Relaxed crystal structures

Sr2NiWO6 (I4/m), relaxed in r2SCANh:
{"group": "I4/m", "cell": {"a": 5.538, "c": 7.927}, "sites": [["Sr", "4d", 0, 0.5, 0.25], ["Ni", "2a", 0, 0, 0], ["W", "2b", 0, 0, 0.5], ["O", "4e", 0, 0, 0.2588], ["O", "8h", 0.2247, 0.2929, 0]]}

Mg3NiO4 (I4/mmm), relaxed in r2SCAN+U:
{"group": "I4/mmm", "cell": {"a": 4.202, "c": 8.388}, "sites": [["Ni", "2a", 0, 0, 0], ["Mg", "2b", 0, 0, 0.5], ["Mg", "4d", 0, 0.5, 0.25], ["O", "4c", 0, 0.5, 0], ["O", "4e", 0, 0, 0.2516]]}

Ni5SiO4(BO3)2 (Pnma), relaxed in r2SCAN+U:
{"group": "Pnma", "cell": {"a": 9.13, "b": 5.883, "c": 12.013}, "sites": [["Ni", "4a", 0, 0, 0], ["Ni", "8d", 0.0022, 0.0065, 0.2801], ["Ni", "4c", -0.0076, 0.25, 0.5034], ["Ni", "4c", 0.7602, 0.75, 0.115], ["Si", "4c", 0.7595, 0.25, 0.1127], ["B", "4c", 0.2297, 0.25, 0.141], ["B", "4c", 0.2323, 0.75, 0.1371], ["O", "8d", 0.8829, 0.0306, 0.143], ["O", "8d", 0.6274, 0.0323, 0.0775], ["O", "4c", 0.165, 0.25, 0.2457], ["O", "4c", 0.1484, 0.75, 0.2315], ["O", "4c", 0.1469, 0.25, 0.046], ["O", "4c", 0.1618, 0.75, 0.0337], ["O", "4c", 0.3786, 0.25, 0.1376], ["O", "4c", 0.3824, 0.75, 0.1434]]}
